Relaxed point defects in V4C (I41/amd)

Each is one defect in a periodic cell, named by the atoms that it adds and removes. Nearby atoms may have rearranged, and its site needn't be the most stable one. Unless it was free, the lattice is the bulk crystal's, which may come from another functional.

One interstitial Cl atom (C16ClV64), relaxed in r2SCAN with the lattice free:
81
Lattice="6.5577 -6.558 5.4413 6.6281 6.6502 5.4682 -6.58 6.58 5.4949" pbc="T T T"
V -0.06 0.348 1.145
V -1.338 1.655 2.947
V 1.296 1.755 2.935
C 3.296 1.691 3.402
V 3.259 -2.942 3.857
V 3.36 -0.308 3.869
V -3.286 3.61 3.938
V 3.252 3.671 3.877
V -0.097 3.636 4.351
C 0.045 1.6 4.743
V 2.03 1.512 5.215
V 4.6 1.75 5.248
V 1.952 -1.664 5.659
V 4.569 -1.598 5.657
V -4.677 4.954 5.664
V 2.049 5.004 5.664
V 4.613 5.01 5.656
V -2.021 5.415 5.665
C 6.563 -1.599 6.123
Cl -1.717 3.259 6.149
C 6.568 5.019 6.138
C 0.096 5.072 6.149
V 6.564 -3.593 6.588
V -0.022 0.299 6.634
V 6.557 0.388 6.602
V 0.439 2.955 6.634
V 6.574 3.032 6.61
V 0.028 7.025 6.635
V 3.228 0.37 7.023
V 3.353 3.01 7.03
V 3.355 6.985 7.023
V -3.464 7.006 7.084
C 3.267 -1.622 7.505
C 3.317 4.994 7.497
C -3.376 5.021 7.556
V -1.34 4.879 7.948
V 5.252 -1.634 7.971
V 7.882 -1.598 7.976
V 1.339 5.023 7.996
V 5.281 4.992 7.988
V 7.861 5.087 7.975
V 7.863 1.642 8.406
V -1.366 1.69 8.361
V 1.295 1.708 8.418
V 5.259 1.671 8.392
V -1.305 8.228 8.422
V 1.317 8.29 8.415
C 3.284 1.702 8.87
C 9.859 1.718 8.869
C 3.3 8.277 8.871
V 3.29 -0.287 9.322
V 9.872 -0.265 9.325
V 3.253 3.677 9.348
V 3.224 6.281 9.334
V 6.604 -0.243 9.744
V -0.052 3.67 9.769
V 6.574 3.699 9.752
V -0.016 6.3 9.764
V 6.669 6.279 9.766
V -0.018 10.278 9.786
C -0.04 1.685 10.235
C 6.576 1.735 10.243
C -0.01 8.284 10.258
V 1.952 1.646 10.718
V 11.19 1.74 10.681
V 4.592 1.771 10.711
V 8.567 1.773 10.717
V 4.592 7.958 10.682
V 1.962 8.305 10.718
V 1.97 4.975 11.138
V 4.614 4.992 11.13
C 6.601 4.986 11.602
V 6.592 3.031 12.085
V 3.332 3.018 12.492
V 9.88 3.05 12.501
V 3.307 6.96 12.517
V 2.96 9.59 12.553
C 3.286 4.988 12.978
V 5.28 4.98 13.449
V 7.912 5.025 13.462
V 6.585 6.353 15.214
